Relaxed structures from a DFT study of interstitial S inside the layer in free-standing monolayer WS2 (2H) under 2% biaxial tension

They can include metastable forms and reference structures, such as a clean host or a free molecule. Learned potentials proposed many of the starting structures, and made any amorphous part.

A slab (S73W36, charge +2), relaxed in r2SCAN+rVV10:
109
Lattice="19.4003 0 0 -9.7001 16.8011 0 0 0 19" pbc="T T F"
S 0 2.041 7.882
S 9.7 12.943 7.944
S -6.316 12.981 7.881
S 6.316 12.98 7.88
S -7.976 15.93 7.945
S 7.977 15.93 7.944
S 3.257 1.908 7.96
S 6.482 1.875 7.962
S 9.7 1.872 7.959
S 12.919 1.875 7.962
S 16.144 1.908 7.96
S -1.63 4.717 7.958
S 1.631 4.717 7.958
S 4.862 4.679 7.958
S 8.088 4.664 7.959
S 11.313 4.664 7.959
S 14.539 4.679 7.958
S 9.7 7.45 7.962
S -3.228 7.47 7.956
S 0 7.481 7.956
S 3.229 7.47 7.956
S 6.462 7.451 7.958
S 12.939 7.451 7.957
S -4.813 10.23 7.957
S 4.814 10.23 7.957
S 8.06 10.226 7.959
S 11.341 10.227 7.959
S -1.605 10.26 7.956
S 1.605 10.26 7.956
S -3.183 13.055 7.957
S 0 13.062 7.956
S 3.183 13.055 7.957
S -4.803 15.868 7.96
S -1.6 15.871 7.958
S 1.6 15.871 7.957
S 4.803 15.868 7.959
W 3.314 0.046 9.5
W 6.495 0.004 9.504
W 9.7 0.008 9.505
W 12.906 0.004 9.504
W 16.087 0.046 9.499
W 0 0.342 9.498
W 4.868 2.822 9.504
W 8.092 2.805 9.506
W 11.309 2.805 9.506
W 14.533 2.822 9.504
W -1.618 2.863 9.502
W 1.618 2.863 9.502
W 0 5.63 9.505
W 3.248 5.62 9.505
W 6.474 5.596 9.506
W 9.7 5.591 9.506
W 12.927 5.596 9.505
W 16.153 5.62 9.505
W -1.613 8.402 9.505
W 1.614 8.402 9.505
W 4.84 8.379 9.505
W 8.073 8.374 9.504
W 11.328 8.374 9.504
W 14.56 8.379 9.505
W 9.701 11.108 9.499
W -6.412 11.168 9.501
W -3.207 11.186 9.504
W 0 11.197 9.505
W 3.208 11.186 9.504
W 6.413 11.168 9.501
W -7.787 13.829 9.497
W 7.787 13.829 9.497
W -4.794 13.97 9.501
W -1.593 14.003 9.505
W 1.593 14.003 9.504
W 4.795 13.97 9.501
S 9.7 14.934 9.493
S 3.255 1.905 11.044
S 6.48 1.874 11.048
S 12.921 1.874 11.047
S 16.146 1.904 11.043
S -1.63 4.715 11.05
S 9.7 7.452 11.047
S -4.816 10.232 11.049
S 4.816 10.232 11.049
S 8.061 10.23 11.043
S 11.34 10.23 11.043
S -3.185 13.056 11.049
S 3.186 13.056 11.049
S -4.806 15.867 11.044
S 4.807 15.867 11.043
S 9.701 1.872 11.053
S 0 2.037 11.12
S 1.631 4.715 11.05
S 4.861 4.678 11.052
S 8.088 4.664 11.053
S 11.313 4.664 11.052
S 14.54 4.678 11.052
S -3.229 7.47 11.054
S 0 7.48 11.054
S 3.229 7.47 11.054
S 6.463 7.452 11.052
S 12.938 7.452 11.052
S -1.606 10.261 11.054
S 1.606 10.261 11.054
S 9.7 12.947 11.05
S -6.32 12.983 11.119
S 6.32 12.983 11.118
S 0 13.062 11.054
S -7.978 15.928 11.051
S -1.601 15.871 11.052
S 1.602 15.871 11.052
S 7.978 15.928 11.05

A slab (S73W36, charge +2), relaxed in r2SCAN+rVV10:
109
Lattice="19.4003 0 0 -9.7001 16.8011 0 0 0 19" pbc="T T F"
S -7.759 15.681 7.635
S 0.006 2.103 7.936
S 1.639 4.782 7.943
S -1.619 4.895 7.881
S 0.014 7.551 7.949
S 1.605 10.274 7.948
S 3.168 13.014 7.949
S 6.38 12.991 7.944
S -3.205 13.051 7.943
S -0.015 13.06 7.95
S 7.883 15.745 7.936
S 4.652 15.756 7.881
S 16.328 1.774 8.027
S 3.203 1.88 7.989
S 6.48 1.873 7.951
S 9.712 1.873 7.958
S 12.967 1.865 7.965
S 14.569 4.64 7.966
S 4.869 4.666 7.963
S 8.099 4.666 7.957
S 11.333 4.658 7.96
S -3.25 7.52 7.953
S 3.252 7.493 7.953
S 6.484 7.458 7.953
S 9.709 7.455 7.957
S 12.935 7.455 7.959
S 4.838 10.239 7.953
S -4.84 10.259 7.954
S -1.618 10.285 7.95
S 8.094 10.252 7.964
S 11.318 10.254 7.952
S -6.405 13.008 7.962
S 9.674 13.088 7.99
S -4.768 15.845 7.962
S -1.605 15.864 7.953
S 1.563 15.856 7.953
W 6.51 0.013 9.5
W 9.686 0.003 9.502
W 18.21 0.688 9.5
W 4.863 2.791 9.5
W 8.094 2.802 9.501
W 11.337 2.794 9.502
W 14.604 2.77 9.502
W 1.648 2.966 9.5
W -1.56 3.199 9.501
W 3.258 5.641 9.501
W 6.485 5.601 9.501
W 9.715 5.592 9.502
W 12.95 5.587 9.502
W -3.242 5.669 9.502
W 0.008 5.715 9.501
W -1.62 8.442 9.502
W 1.631 8.437 9.502
W 4.867 8.392 9.501
W 8.093 8.385 9.502
W 11.321 8.392 9.502
W 14.541 8.412 9.502
W -3.225 11.203 9.502
W -0.007 11.205 9.502
W 3.21 11.171 9.502
W 6.444 11.16 9.501
W 9.715 11.195 9.501
W 12.944 11.157 9.501
W 4.756 13.937 9.502
W 7.956 13.891 9.501
W -7.967 14.001 9.5
W -4.792 13.967 9.5
W -1.614 13.994 9.501
W 1.579 13.984 9.502
S -8.751 16.254 9.497
W 6.15 16.554 9.501
W -6.409 16.701 9.5
W 3.171 16.775 9.502
S 16.328 1.774 10.976
S 3.202 1.879 11.011
S 9.711 1.873 11.045
S 12.967 1.865 11.039
S 14.569 4.64 11.039
S 4.869 4.665 11.038
S 8.099 4.666 11.046
S 11.332 4.658 11.044
S 3.253 7.492 11.05
S 6.483 7.458 11.05
S 9.709 7.455 11.046
S 12.934 7.455 11.046
S -4.841 10.26 11.05
S 8.095 10.253 11.039
S -6.406 13.009 11.039
S 9.675 13.089 11.011
S -4.768 15.845 11.038
S -1.605 15.864 11.049
S 6.479 1.873 11.05
S 0.007 2.103 11.065
S 1.64 4.781 11.058
S -1.618 4.894 11.122
S -3.25 7.52 11.051
S 0.014 7.551 11.054
S 4.838 10.239 11.05
S -1.618 10.285 11.054
S 1.606 10.274 11.056
S 11.318 10.254 11.051
S 3.168 13.014 11.054
S 6.38 12.992 11.059
S -3.205 13.052 11.059
S -0.016 13.061 11.054
S 7.883 15.745 11.065
S 4.653 15.756 11.122
S 1.563 15.856 11.051
S -7.755 15.679 11.365

A slab (S73W36), relaxed in r2SCAN+rVV10:
109
Lattice="19.4003 0 0 -9.7001 16.8011 0 0 0 19" pbc="T T F"
S 6.462 1.863 7.81
S 9.701 1.862 7.78
S 12.941 1.863 7.809
S 4.839 4.68 7.809
S 8.081 4.669 7.78
S 11.322 4.669 7.78
S 14.563 4.68 7.808
S -3.221 7.474 7.826
S 0.001 7.466 7.837
S 3.223 7.474 7.827
S 6.45 7.471 7.809
S 9.701 7.474 7.81
S 12.951 7.471 7.809
S -1.617 10.268 7.837
S 1.619 10.268 7.838
S 0.001 13.054 7.826
S -1.611 15.851 7.809
S 1.613 15.851 7.809
S 3.214 1.884 7.901
S 16.189 1.883 7.901
S -1.607 4.661 7.875
S 1.609 4.661 7.875
S -4.85 10.278 7.875
S 4.852 10.278 7.876
S 8.06 10.277 7.901
S 11.343 10.277 7.901
S -3.242 13.063 7.875
S 3.244 13.063 7.875
S -4.845 15.842 7.901
S 4.847 15.841 7.901
S 0.001 1.866 7.968
S -6.466 13.068 7.968
S 6.468 13.068 7.968
S 9.701 13.071 8.212
S -8.086 15.866 8.212
S 8.088 15.866 8.212
W 9.701 0.003 9.337
W 8.093 2.805 9.325
W 11.309 2.805 9.325
W 6.47 5.599 9.338
W 9.701 5.59 9.325
W 12.932 5.599 9.337
W 6.514 0.002 9.371
W 12.888 0.002 9.371
W 4.876 2.84 9.371
W 14.526 2.839 9.371
W -3.241 5.62 9.376
W 0.001 5.627 9.405
W 3.243 5.621 9.376
W -4.836 8.383 9.376
W -1.611 8.404 9.378
W 1.612 8.404 9.378
W 4.838 8.383 9.377
W 8.063 8.359 9.371
W 11.339 8.359 9.371
W -3.209 11.187 9.405
W 0.001 11.195 9.378
W 3.211 11.187 9.405
W -1.594 13.998 9.376
W 1.596 13.998 9.376
W 3.378 0.083 9.496
W 16.025 0.083 9.496
W -1.612 2.853 9.479
W 1.614 2.853 9.48
W 9.701 11.035 9.496
W -6.419 11.178 9.48
W 6.42 11.177 9.48
W -4.805 13.972 9.48
W 4.807 13.972 9.48
W 0.001 0.266 9.745
W -7.853 13.868 9.745
W 7.855 13.868 9.746
S 9.701 14.935 10.604
S 6.511 1.892 10.892
S 9.701 1.878 10.869
S 12.892 1.891 10.891
S 4.88 4.698 10.905
S 8.095 4.661 10.869
S 11.308 4.661 10.869
S 14.523 4.698 10.905
S 6.455 7.427 10.905
S 9.701 7.418 10.892
S 12.947 7.427 10.905
S -3.227 7.47 10.921
S 0.001 7.491 10.933
S 3.228 7.471 10.921
S -1.595 10.255 10.933
S 1.597 10.256 10.933
S 0.001 13.061 10.921
S -1.574 15.877 10.905
S 1.577 15.877 10.905
S 3.325 1.982 10.984
S 16.077 1.982 10.983
S -1.64 4.75 10.96
S 1.641 4.75 10.96
S 8.03 10.131 10.984
S 11.372 10.131 10.984
S -4.789 10.205 10.961
S 4.791 10.205 10.961
S -3.149 13.047 10.961
S 3.15 13.047 10.961
S -4.704 15.889 10.984
S 4.706 15.889 10.984
S 0.001 2.118 11.167
S 9.701 12.607 11.22
S -6.248 12.942 11.167
S 6.25 12.942 11.167
S -7.683 16.098 11.22
S 7.686 16.098 11.22

A slab (S73W36, charge +1, net moment 1 μB), relaxed in r2SCAN+rVV10:
109
Lattice="19.4003 0 0 -9.7001 16.8011 0 0 0 19" pbc="T T F"
S 9.7 1.868 7.837
S 4.852 4.675 7.848
S 8.085 4.666 7.837
S 11.315 4.666 7.837
S 14.548 4.675 7.848
S -3.228 7.47 7.847
S 0 7.472 7.849
S 3.228 7.47 7.847
S 6.46 7.461 7.848
S 12.94 7.461 7.848
S -1.612 10.265 7.849
S 1.613 10.265 7.849
S 0 13.061 7.847
S -1.608 15.865 7.848
S 1.609 15.865 7.848
S 0 1.947 7.889
S 3.235 1.887 7.907
S 6.47 1.868 7.855
S 12.931 1.868 7.855
S 16.165 1.887 7.906
S -1.621 4.686 7.875
S 1.621 4.686 7.875
S 9.7 7.464 7.855
S -4.835 10.254 7.875
S 4.836 10.254 7.875
S 8.067 10.256 7.907
S 11.334 10.256 7.907
S -6.396 13.027 7.889
S 6.398 13.027 7.889
S -3.214 13.061 7.875
S 3.215 13.061 7.875
S -4.831 15.859 7.907
S 4.832 15.859 7.906
S 9.701 13.018 8.069
S -8.04 15.892 8.07
S 8.041 15.893 8.069
W 6.504 0.003 9.408
W 9.7 0.005 9.387
W 12.897 0.003 9.408
W 4.871 2.83 9.408
W 8.092 2.805 9.383
W 11.309 2.805 9.383
W 14.529 2.83 9.408
W -3.244 5.62 9.399
W 0 5.63 9.41
W 3.245 5.621 9.399
W 6.471 5.597 9.387
W 9.7 5.591 9.383
W 12.929 5.597 9.386
W -4.838 8.38 9.399
W -1.612 8.403 9.394
W 1.612 8.403 9.394
W 4.838 8.381 9.399
W 8.068 8.367 9.408
W 11.333 8.367 9.408
W -3.207 11.186 9.41
W 0 11.195 9.394
W 3.208 11.186 9.41
W -1.593 14 9.399
W 1.594 14 9.399
W 3.338 0.06 9.483
W 16.062 0.06 9.482
W -1.616 2.861 9.457
W 1.616 2.861 9.457
W 9.7 11.08 9.482
W -6.413 11.171 9.457
W 6.414 11.171 9.457
W -4.797 13.969 9.457
W 4.798 13.97 9.457
W 0 0.314 9.594
W -7.811 13.844 9.593
W 7.813 13.844 9.593
S 9.701 14.935 10.083
S 6.496 1.883 10.94
S 9.7 1.873 10.928
S 12.905 1.883 10.939
S 4.867 4.692 10.943
S 8.09 4.663 10.928
S 11.311 4.663 10.928
S 14.533 4.692 10.943
S 6.454 7.439 10.943
S 9.7 7.434 10.94
S 12.947 7.439 10.943
S -3.225 7.472 10.943
S 0 7.488 10.946
S 3.225 7.472 10.943
S -1.598 10.257 10.946
S 1.599 10.257 10.946
S 0 13.058 10.943
S -1.586 15.87 10.943
S 1.587 15.87 10.943
S 3.287 1.952 10.988
S 16.113 1.952 10.987
S -1.635 4.74 10.964
S 1.635 4.74 10.965
S -4.796 10.215 10.965
S 4.796 10.215 10.965
S 8.037 10.178 10.988
S 11.364 10.178 10.988
S -3.161 13.046 10.965
S 3.162 13.047 10.965
S -4.749 15.871 10.988
S 4.75 15.871 10.988
S 0 2.096 11.113
S -6.268 12.953 11.112
S 6.27 12.953 11.112
S 9.701 12.75 11.163
S -7.807 16.027 11.163
S 7.808 16.026 11.163

A slab (S73W36, charge +2), relaxed in HSE06:
109
Lattice="19.3326 0 0 -9.6663 16.7425 0 0 0 19" pbc="T T F"
S -7.729 15.624 7.652
S 0.005 2.106 7.942
S 1.635 4.769 7.945
S -1.611 4.886 7.882
S 0.014 7.529 7.949
S 1.599 10.239 7.948
S 6.353 12.942 7.945
S -3.192 13.005 7.944
S 3.152 12.966 7.949
S 4.629 15.694 7.883
S 7.845 15.686 7.942
S 16.284 1.76 8.032
S 3.192 1.878 7.992
S 6.458 1.865 7.953
S 9.678 1.865 7.96
S 12.922 1.857 7.967
S 4.853 4.65 7.967
S 8.071 4.649 7.959
S 11.294 4.641 7.96
S 14.519 4.623 7.966
S 6.461 7.431 7.955
S 9.676 7.428 7.959
S 12.89 7.429 7.959
S -3.238 7.497 7.953
S 3.241 7.468 7.955
S -4.823 10.224 7.954
S 4.82 10.202 7.955
S 8.066 10.215 7.966
S 11.28 10.217 7.953
S -1.612 10.25 7.95
S -6.38 12.963 7.964
S -0.017 13.014 7.951
S 9.636 13.039 7.992
S -4.75 15.786 7.964
S -1.6 15.807 7.955
S 1.555 15.799 7.954
W 6.487 0.011 9.499
W 9.651 0.001 9.499
W 18.141 0.688 9.498
W 4.848 2.781 9.499
W 8.066 2.792 9.499
W 11.298 2.783 9.498
W 14.555 2.758 9.498
W 1.646 2.961 9.499
W -1.553 3.192 9.498
W 3.247 5.624 9.499
W 6.464 5.581 9.499
W 9.682 5.572 9.499
W 12.905 5.567 9.498
W -3.23 5.653 9.498
W 0.01 5.702 9.498
W -4.841 8.384 9.498
W -1.614 8.415 9.498
W 1.625 8.409 9.499
W 4.849 8.362 9.499
W 8.065 8.354 9.499
W 11.281 8.361 9.499
W 3.197 11.131 9.499
W 6.419 11.119 9.499
W 12.9 11.119 9.498
W -3.214 11.164 9.499
W -0.007 11.166 9.499
W 9.682 11.154 9.499
W 7.925 13.837 9.498
W -7.94 13.948 9.499
W -4.772 13.917 9.499
W -1.609 13.944 9.499
W 1.571 13.933 9.499
W 4.733 13.883 9.498
S -8.715 16.193 9.497
W 6.126 16.492 9.498
W -6.383 16.645 9.499
W 3.156 16.714 9.498
S 16.284 1.761 10.964
S 3.192 1.878 11.006
S 6.458 1.865 11.045
S 9.678 1.865 11.037
S 12.923 1.858 11.029
S 4.853 4.649 11.032
S 8.072 4.649 11.039
S 11.294 4.641 11.037
S 14.519 4.623 11.029
S 6.461 7.431 11.043
S 9.676 7.428 11.039
S 12.89 7.428 11.037
S -3.238 7.496 11.043
S 0.014 7.529 11.048
S 3.241 7.468 11.044
S -4.823 10.224 11.042
S -1.613 10.25 11.047
S 1.599 10.239 11.049
S 4.82 10.202 11.043
S 8.066 10.215 11.032
S 11.28 10.217 11.044
S -6.38 12.963 11.033
S -0.017 13.014 11.047
S 3.153 12.966 11.048
S 9.636 13.04 11.005
S -4.75 15.786 11.033
S -1.6 15.808 11.043
S 1.555 15.799 11.043
S 0.004 2.106 11.054
S 1.634 4.769 11.053
S -1.611 4.886 11.113
S 6.353 12.943 11.053
S -3.192 13.004 11.053
S 4.629 15.695 11.113
S 7.845 15.686 11.054
S -7.723 15.62 11.348

A slab (S73W36, charge -1, net moment 1 μB), relaxed in r2SCAN+rVV10:
109
Lattice="19.4003 0 0 -9.7001 16.8011 0 0 0 19" pbc="T T F"
S 6.457 1.863 7.807
S 9.7 1.86 7.775
S 12.943 1.864 7.807
S 4.836 4.68 7.806
S 8.079 4.669 7.774
S 11.321 4.669 7.774
S 14.564 4.68 7.806
S -3.221 7.474 7.827
S 0 7.464 7.839
S 3.222 7.474 7.827
S 6.448 7.472 7.805
S 9.7 7.476 7.806
S 12.953 7.472 7.806
S -1.618 10.269 7.84
S 1.619 10.269 7.84
S 0 13.054 7.829
S -1.613 15.85 7.81
S 1.613 15.85 7.81
S 3.209 1.887 7.903
S 16.191 1.887 7.903
S -1.605 4.657 7.88
S 1.605 4.657 7.88
S -4.853 10.28 7.881
S 4.854 10.28 7.881
S 8.056 10.276 7.902
S 11.345 10.277 7.903
S -3.248 13.065 7.883
S 3.248 13.066 7.882
S -4.85 15.84 7.909
S 4.85 15.841 7.909
S 0 1.853 7.986
S -6.469 13.069 7.98
S 6.471 13.07 7.98
S 9.7 13.062 8.224
S -8.089 15.859 8.239
S 8.09 15.859 8.24
W 9.7 0.002 9.333
W 8.092 2.805 9.317
W 11.308 2.805 9.318
W 6.468 5.6 9.33
W 9.7 5.59 9.317
W 12.932 5.6 9.331
W 6.512 0.004 9.37
W 12.888 0.005 9.369
W 4.873 2.842 9.368
W 14.526 2.842 9.368
W -3.241 5.62 9.375
W 0 5.628 9.406
W 3.241 5.62 9.374
W -4.837 8.382 9.374
W -1.61 8.402 9.377
W 1.611 8.403 9.377
W 4.838 8.382 9.374
W 8.06 8.357 9.367
W 11.341 8.357 9.368
W -3.209 11.188 9.407
W 0.001 11.195 9.377
W 3.21 11.189 9.406
W -1.596 13.997 9.376
W 1.597 13.998 9.376
W 3.382 0.097 9.501
W 16.018 0.097 9.501
W -1.616 2.851 9.486
W 1.616 2.851 9.486
W 9.7 11.018 9.497
W -6.424 11.177 9.487
W 6.424 11.177 9.486
W -4.81 13.97 9.487
W 4.81 13.97 9.487
W 0.001 0.258 9.771
W -7.865 13.856 9.766
W 7.866 13.855 9.767
S 9.7 14.924 10.639
S 6.51 1.895 10.885
S 9.7 1.879 10.859
S 12.89 1.895 10.886
S 4.881 4.7 10.898
S 8.094 4.661 10.858
S 11.306 4.662 10.858
S 14.519 4.7 10.899
S 6.454 7.424 10.899
S 9.7 7.414 10.884
S 12.947 7.424 10.899
S -3.228 7.47 10.917
S 0.001 7.491 10.93
S 3.229 7.47 10.916
S -1.594 10.254 10.93
S 1.596 10.255 10.93
S 0.001 13.061 10.918
S -1.575 15.879 10.9
S 1.575 15.88 10.9
S 3.329 1.99 10.987
S 16.071 1.99 10.987
S -1.64 4.752 10.96
S 1.64 4.753 10.96
S 8.027 10.122 10.986
S 11.373 10.123 10.986
S -4.789 10.201 10.959
S 4.79 10.202 10.958
S -3.149 13.047 10.96
S 3.15 13.048 10.96
S -4.704 15.891 10.984
S 4.704 15.892 10.983
S 0 2.122 11.177
S 9.7 12.593 11.222
S -6.249 12.938 11.177
S 6.249 12.937 11.177
S -7.68 16.102 11.226
S 7.681 16.105 11.226

A slab (S73W36, charge -1, net moment 1 μB), relaxed in r2SCAN+rVV10:
109
Lattice="19.4003 0 0 -9.7001 16.8011 0 0 0 19" pbc="T T F"
S -7.458 15.507 7.579
S -0.091 2.115 7.902
S -1.666 4.83 7.917
S -3.241 7.507 7.946
S 0.011 7.509 7.946
S -4.797 10.229 7.944
S -1.578 10.255 7.944
S 1.633 10.259 7.946
S -3.128 13.007 7.931
S 0.031 13.041 7.944
S 3.203 13.038 7.946
S -1.557 15.841 7.944
S 4.685 15.829 7.917
S 7.824 15.823 7.902
S 1.579 15.855 7.946
S 3.154 1.79 8.01
S 6.456 1.862 7.954
S 9.681 1.875 7.956
S 12.894 1.884 7.957
S 16.125 1.892 8.001
S 4.833 4.635 7.964
S 1.604 4.733 7.953
S 8.065 4.672 7.957
S 11.29 4.683 7.957
S 14.516 4.693 7.957
S 3.244 7.471 7.954
S 6.468 7.467 7.956
S 9.687 7.481 7.957
S 12.917 7.48 7.956
S 4.852 10.257 7.954
S 8.103 10.299 7.964
S 11.316 10.28 7.954
S -6.305 12.937 7.962
S 6.404 13.046 7.953
S 9.727 13.175 8.01
S -4.656 15.793 7.962
W 18.6 0.462 9.503
W 4.823 2.758 9.498
W 8.065 2.803 9.498
W 11.286 2.814 9.498
W 14.504 2.827 9.498
W 1.54 2.899 9.498
W -1.66 3.055 9.499
W 3.231 5.612 9.498
W 6.451 5.596 9.498
W 9.679 5.613 9.498
W 12.907 5.621 9.498
W -3.27 5.673 9.498
W -0.026 5.677 9.498
W -4.844 8.4 9.497
W -1.606 8.417 9.497
W 1.629 8.412 9.497
W 4.856 8.398 9.498
W 8.079 8.417 9.498
W 11.305 8.415 9.498
W -6.402 11.114 9.497
W -3.175 11.168 9.496
W 0.027 11.185 9.497
W 3.23 11.185 9.497
W 6.456 11.198 9.498
W 9.724 11.245 9.498
W -4.691 13.909 9.496
W -7.833 13.976 9.499
W -1.559 13.968 9.496
W 1.608 13.984 9.497
W 4.771 13.986 9.498
W 7.96 14.018 9.499
S -8.659 16.2 9.506
W -6.32 16.597 9.499
W 6.225 16.712 9.499
W -3.126 16.789 9.497
W 0.003 16.797 9.497
W 3.153 16.797 9.498
S 3.154 1.791 10.987
S 6.456 1.861 11.041
S 9.681 1.875 11.039
S 12.893 1.883 11.039
S 16.124 1.892 10.997
S 4.833 4.636 11.032
S 1.604 4.734 11.043
S 8.065 4.672 11.038
S 11.29 4.683 11.038
S 14.516 4.694 11.039
S -3.24 7.508 11.048
S 0.011 7.51 11.049
S 3.244 7.472 11.041
S 6.468 7.467 11.039
S 9.687 7.481 11.038
S 12.917 7.481 11.039
S -4.796 10.23 11.05
S -1.578 10.256 11.049
S 1.632 10.259 11.047
S 4.852 10.257 11.041
S 8.102 10.299 11.032
S 11.317 10.279 11.041
S -6.302 12.936 11.032
S 0.03 13.041 11.049
S 3.202 13.037 11.048
S 6.403 13.045 11.043
S 9.727 13.175 10.987
S -4.654 15.792 11.032
S -1.557 15.841 11.049
S 1.579 15.854 11.048
S -0.091 2.119 11.099
S -1.666 4.832 11.079
S -3.127 13.007 11.061
S 4.683 15.828 11.079
S 7.82 15.821 11.099
S -7.452 15.504 11.421

A slab (S73W36, charge -1, net moment 3 μB), relaxed in r2SCAN+rVV10:
109
Lattice="19.4003 0 0 -9.7001 16.8011 0 0 0 19" pbc="T T F"
S -7.614 15.597 7.595
S -0.006 2.119 7.922
S 1.627 4.798 7.93
S -1.632 4.865 7.904
S 0.005 7.544 7.948
S -1.607 10.277 7.948
S 1.606 10.274 7.948
S -3.173 13.033 7.94
S 3.17 13.025 7.948
S 6.358 12.993 7.93
S -0.003 13.055 7.948
S 7.862 15.747 7.922
S 4.671 15.782 7.904
S 3.189 1.825 8.009
S 16.24 1.825 8.025
S 6.467 1.872 7.957
S 9.703 1.873 7.959
S 12.943 1.866 7.964
S 4.847 4.662 7.965
S 8.085 4.668 7.961
S 11.32 4.665 7.962
S 14.556 4.659 7.964
S -3.245 7.515 7.952
S 3.242 7.497 7.954
S 6.472 7.464 7.959
S 9.7 7.465 7.961
S 12.929 7.462 7.959
S -4.825 10.246 7.951
S 4.828 10.245 7.954
S 8.086 10.273 7.965
S 11.312 10.265 7.957
S -6.359 12.978 7.963
S 9.714 13.126 8.009
S -4.719 15.819 7.964
S -1.586 15.857 7.951
S 1.569 15.854 7.952
W 6.535 0 9.5
W 9.694 -0.001 9.501
W 18.407 0.573 9.502
W 4.845 2.786 9.5
W 8.085 2.801 9.501
W 11.321 2.798 9.501
W 14.573 2.787 9.501
W 1.626 3.002 9.5
W -1.583 3.119 9.501
W 3.239 5.649 9.5
W 6.467 5.599 9.501
W 9.702 5.599 9.501
W 12.937 5.598 9.501
W -3.247 5.673 9.501
W -0.004 5.715 9.501
W -4.852 8.406 9.501
W -1.617 8.439 9.501
W 1.622 8.435 9.501
W 4.851 8.4 9.501
W 8.084 8.401 9.501
W 11.316 8.398 9.501
W -6.433 11.142 9.5
W -3.208 11.189 9.501
W -0.001 11.201 9.501
W 3.206 11.179 9.501
W 6.428 11.171 9.5
W 9.709 11.212 9.5
W -4.746 13.941 9.5
W 4.749 13.947 9.501
W 7.914 13.891 9.501
W -7.902 13.995 9.5
W -1.594 13.985 9.501
W 1.583 13.983 9.501
S -8.729 16.24 9.499
W -6.371 16.647 9.5
W 6.208 16.613 9.501
W 3.164 16.776 9.501
S 3.189 1.825 10.991
S 16.24 1.825 10.976
S 6.467 1.872 11.044
S 9.702 1.873 11.043
S 12.943 1.865 11.038
S 4.847 4.662 11.036
S 8.085 4.668 11.04
S 11.32 4.665 11.04
S 14.556 4.659 11.038
S -3.245 7.515 11.05
S 3.242 7.497 11.047
S 6.472 7.464 11.042
S 9.7 7.465 11.04
S 12.929 7.462 11.043
S 4.828 10.245 11.047
S 8.086 10.273 11.036
S 11.312 10.265 11.044
S -6.359 12.979 11.037
S 9.714 13.126 10.992
S -4.719 15.819 11.037
S 1.569 15.854 11.05
S -0.006 2.12 11.08
S 1.627 4.798 11.071
S -1.632 4.865 11.097
S 0.005 7.544 11.053
S -4.825 10.246 11.05
S -1.607 10.277 11.053
S 1.606 10.273 11.053
S -3.173 13.033 11.061
S 3.17 13.025 11.053
S 6.358 12.993 11.071
S -0.003 13.055 11.053
S 7.861 15.746 11.08
S 4.671 15.782 11.097
S -1.586 15.857 11.05
S -7.614 15.596 11.405

A slab (S73W36, charge -1, net moment 1 μB), relaxed in HSE06:
109
Lattice="19.3326 0 0 -9.6663 16.7425 0 0 0 19" pbc="T T F"
S -7.414 15.442 7.595
S -0.098 2.116 7.908
S -1.66 4.817 7.927
S -3.108 12.956 7.941
S 4.665 15.771 7.927
S 7.785 15.769 7.908
S 3.141 1.78 8.02
S 6.436 1.853 7.963
S 9.647 1.867 7.965
S 12.847 1.876 7.966
S 16.066 1.886 8.01
S 4.817 4.616 7.973
S 1.598 4.716 7.962
S 8.038 4.655 7.966
S 11.251 4.666 7.966
S 14.465 4.678 7.966
S 3.234 7.443 7.964
S 6.447 7.439 7.966
S -3.227 7.481 7.956
S 0.013 7.483 7.955
S 9.654 7.454 7.966
S 12.873 7.454 7.965
S -4.776 10.19 7.954
S -1.568 10.217 7.955
S 1.63 10.221 7.957
S 4.838 10.22 7.964
S 11.279 10.242 7.963
S 8.077 10.262 7.973
S -6.269 12.886 7.97
S 0.034 12.992 7.955
S 3.192 12.99 7.955
S 6.381 13 7.962
S 9.695 13.132 8.02
S -4.627 15.728 7.97
S -1.547 15.783 7.954
S 1.575 15.797 7.956
W 18.55 0.452 9.498
W 4.807 2.745 9.501
W 8.037 2.793 9.502
W 11.246 2.804 9.502
W 14.449 2.819 9.502
W 1.53 2.887 9.501
W -1.659 3.043 9.501
W 3.221 5.59 9.502
W 6.43 5.575 9.502
W 9.646 5.593 9.502
W 12.861 5.601 9.502
W -3.259 5.654 9.502
W -0.024 5.659 9.502
W -4.825 8.369 9.502
W -1.597 8.386 9.503
W 1.626 8.381 9.503
W 4.841 8.367 9.502
W 8.053 8.386 9.502
W 11.267 8.385 9.502
W -6.376 11.073 9.502
W -3.159 11.126 9.503
W 0.031 11.144 9.503
W 3.221 11.144 9.503
W 6.436 11.158 9.502
W 9.692 11.206 9.501
W -7.794 13.917 9.501
W -4.663 13.854 9.502
W -1.548 13.915 9.503
W 1.605 13.933 9.503
W 4.753 13.934 9.502
W 7.932 13.974 9.501
S -8.609 16.132 9.496
W -6.283 16.533 9.501
W -3.111 16.727 9.502
W 0.006 16.736 9.502
W 3.14 16.738 9.502
W 6.202 16.658 9.501
S 3.141 1.779 10.982
S 6.435 1.853 11.041
S 9.647 1.867 11.039
S 12.847 1.877 11.038
S 16.066 1.886 10.992
S 4.817 4.616 11.031
S 1.598 4.715 11.041
S 8.038 4.655 11.038
S 11.251 4.666 11.038
S 14.465 4.678 11.038
S 3.235 7.442 11.041
S 6.447 7.439 11.039
S -3.227 7.48 11.049
S 9.654 7.454 11.038
S 12.873 7.454 11.039
S 1.63 10.221 11.049
S 4.838 10.22 11.041
S 11.279 10.243 11.041
S 8.077 10.263 11.031
S -6.27 12.887 11.033
S 6.382 13.001 11.041
S 9.695 13.133 10.982
S -4.629 15.729 11.033
S 1.575 15.797 11.049
S -0.098 2.113 11.092
S -1.659 4.816 11.077
S 0.013 7.483 11.05
S -4.776 10.191 11.05
S -1.568 10.217 11.051
S -3.108 12.956 11.064
S 0.034 12.992 11.051
S 3.193 12.99 11.05
S -1.547 15.783 11.05
S 4.666 15.772 11.077
S 7.787 15.77 11.092
S -7.416 15.443 11.405
